Relaxed structures from a DFT study of gaseous BBr3(CO); name: tribromo(carbonyl)boron

They can include metastable forms and fragments. An ion may have rearranged or come apart. Learned potentials proposed many of the starting structures.

The neutral form of BBr3(CO) (1 B, 3 Br, 1 C and 1 O atoms, singlet), relaxed in ωB97X-D3(BJ):
6
pbc="F F F"
B -0.298 -0.358 0.184
Br -0.427 -1.644 -1.309
Br -1.969 0.611 0.596
Br 0.701 -1.007 1.76
C 0.664 0.799 -0.41
O 1.329 1.598 -0.822

The cation of BBr3(CO) (1 B, 3 Br, 1 C and 1 O atoms, charge +1, doublet), relaxed in ωB97X-D3(BJ):
6
pbc="F F F"
B -0.345 -0.164 0.222
Br -0.563 -1.821 -0.884
Br -1.844 0.864 0.777
Br 0.719 -1.252 1.526
C 0.684 0.826 -0.559
O 1.349 1.546 -1.083

The anion of BBr3(CO) (1 B, 3 Br, 1 C and 1 O atoms, charge -1, doublet), relaxed in ωB97X-D3(BJ):
6
pbc="F F F"
B -0.177 -0.328 0.031
Br 0.009 -1.587 -1.535
Br -1.994 0.567 -0.019
Br 0.056 -1.31 1.777
C 1.04 0.74 -0.076
O 1.066 1.918 -0.177

The neutral form of BBr2(CO) (1 B, 2 Br, 1 C and 1 O atoms, doublet), relaxed in ωB97X-D3(BJ):
5
pbc="F F F"
B 0.189 0.19 -0.383
Br 1.092 -0.975 -1.59
Br 0.009 2.071 -0.622
C -0.412 -0.41 0.827
O -0.878 -0.876 1.768

The cation of BBr2(CO) (1 B, 2 Br, 1 C and 1 O atoms, charge +1, singlet), relaxed in ωB97X-D3(BJ):
5
pbc="F F F"
B 0.299 0.1 -0.495
Br 0.912 -1.438 -1.292
Br 0.423 1.884 -0.918
C -0.534 -0.178 0.884
O -1.1 -0.367 1.821

The anion of BBr2(CO) (1 B, 2 Br, 1 C and 1 O atoms, charge -1, singlet), relaxed in ωB97X-D3(BJ):
5
pbc="F F F"
B 0.163 0.163 -0.326
Br 1.122 -0.958 -1.645
Br 0.03 2.109 -0.657
C -0.415 -0.414 0.828
O -0.9 -0.9 1.799
